Relaxed point defects in Si2N2O (Pbcn)

Each is one defect in a periodic cell, named by the atoms that it adds and removes. Nearby atoms may have rearranged, and its site needn't be the most stable one. Unless it was free, the lattice is the bulk crystal's, which may come from another functional.

One interstitial He atom (HeN32O16Si32), relaxed in r2SCAN with the lattice free:
81
Lattice="8.9032 5.5174 0.0042 -8.9032 5.5175 -0.0042 0.0045 -16.5523 9.7177" pbc="T T T"
N 2.526 2.074 0.685
N -6.921 4.833 0.68
N 1.984 4.832 0.682
N 2.514 7.587 0.679
Si -1.545 0.826 1.027
Si -2.852 3.58 1.026
Si 6.056 3.587 1.031
Si -1.553 6.34 1.031
O 0.032 1.144 1.244
O -4.433 3.887 1.227
O 4.479 3.905 1.241
O 0.024 6.65 1.245
Si 1.611 0.825 1.443
Si -6.014 3.575 1.432
Si 2.9 3.585 1.441
Si 1.604 6.338 1.441
N -1.926 -0.684 1.782
N -2.465 2.074 1.783
N 6.439 2.078 1.786
N -1.941 4.832 1.787
N 2.493 -2.095 3.103
N -6.911 0.676 3.108
N 2.004 0.677 3.114
N 2.505 3.441 3.109
Si -2.838 -3.574 3.457
Si -1.544 -0.826 3.455
Si 7.354 -0.831 3.462
Si -2.838 1.928 3.458
O 0.032 -1.13 3.665
He 4.482 -0.638 3.666
O -4.421 1.634 3.662
O 4.482 1.693 3.666
O 0.029 4.387 3.662
Si 2.899 -3.589 3.869
Si -7.298 -0.826 3.868
Si 1.61 -0.831 3.869
Si 2.899 1.943 3.871
N -1.943 -4.841 4.213
N -2.444 -2.077 4.218
N 6.471 -2.095 4.228
N -1.932 0.676 4.215
N 1.986 -6.201 5.545
N -6.378 -3.44 5.541
N 2.526 -3.444 5.544
N 2.002 -0.686 5.54
Si -2.829 -7.459 5.891
Si -1.55 -4.692 5.884
Si 7.36 -4.697 5.89
Si -2.839 -1.932 5.886
O 0.037 -9.902 6.083
O -4.409 -7.148 6.097
O 4.485 -7.13 6.09
O 0.029 -4.373 6.084
Si 2.908 -7.448 6.301
Si -7.289 -4.695 6.292
Si 1.606 -4.691 6.3
Si 2.913 -1.937 6.301
N -2.453 -8.965 6.648
N -1.922 -6.202 6.643
N 6.98 -6.203 6.649
N -2.465 -3.443 6.642
N 1.989 -10.358 7.97
N -6.373 -7.598 7.969
N 2.531 -7.597 7.974
N 1.984 -4.837 7.974
Si -1.545 -11.867 8.318
Si -2.841 -9.109 8.318
Si 6.061 -9.108 8.32
Si -1.544 -6.349 8.316
O 0.033 -12.185 8.522
O -4.419 -9.429 8.519
O 4.484 -9.429 8.526
O 0.033 -6.671 8.522
Si 1.61 -11.867 8.727
Si -5.996 -9.108 8.725
Si 2.906 -9.109 8.727
Si 1.609 -6.349 8.729
N -2.465 -13.116 9.071
N -1.924 -10.358 9.075
N 6.984 -10.355 9.075
N -2.466 -7.597 9.071
